Relaxed crystal structures

Sc5Pd4Si6 (Immm), relaxed in r2SCAN:
{"group": "Immm", "cell": {"a": 3.983, "b": 9.465, "c": 13.208}, "sites": [["Sc", "2a", 0, 0, 0], ["Sc", "4h", 0, 0.1714, 0.5], ["Sc", "4i", 0, 0, 0.2725], ["Pd", "8l", 0, 0.2674, 0.1687], ["Si", "4j", 0.5, 0, 0.4114], ["Si", "8l", 0, 0.3761, 0.3532]]}

Sc6Ru5Ag (Immm), relaxed in r2SCAN:
{"group": "Immm", "cell": {"a": 4.56, "b": 6.484, "c": 13.59}, "sites": [["Sc", "4g", 0, 0.2352, 0], ["Sc", "8l", 0, 0.2577, 0.3282], ["Ru", "2b", 0, 0.5, 0.5], ["Ru", "4i", 0, 0, 0.1669], ["Ru", "4j", 0.5, 0, 0.3363], ["Ag", "2c", 0.5, 0.5, 0]]}

Sc6Ru5Ag (P-3m1), relaxed in r2SCAN:
{"group": "P-3m1", "cell": {"a": 4.57, "c": 11.111}, "sites": [["Ag", "1a", 0, 0, 0], ["Ru", "1b", 0, 0, 0.5], ["Ru", "2d", "1/3", "2/3", 0.8355], ["Ru", "2d", "1/3", "2/3", 0.3342], ["Sc", "2d", "1/3", "2/3", 0.0942], ["Sc", "2c", 0, 0, 0.261], ["Sc", "2d", "1/3", "2/3", 0.5821]]}

Sc3Si2 (P4/mbm), relaxed in r2SCAN:
{"group": "P4/mbm", "cell": {"a": 7.011, "c": 3.944}, "sites": [["Sc", "2a", 0, 0, 0], ["Sc", "4h", 0.1745, 0.6745, 0.5], ["Si", "4g", 0.3781, 0.8781, 0]]}

Sc4ZnIn3 (P4/mmm), relaxed in r2SCAN:
{"group": "P4/mmm", "cell": {"a": 3.328, "c": 15.423}, "sites": [["Sc", "2g", 0, 0, 0.1066], ["Sc", "2g", 0, 0, 0.3674], ["Zn", "1c", 0.5, 0.5, 0], ["In", "1d", 0.5, 0.5, 0.5], ["In", "2h", 0.5, 0.5, 0.2356]]}

Sc4ZnIn3 (Im-3m), relaxed in r2SCAN:
{"group": "Im-3m", "cell": {"a": 6.995}, "sites": [["Zn", "2a", 0, 0, 0], ["In", "6b", 0, 0.5, 0.5], ["Sc", "8c", 0.25, 0.25, 0.25]]}
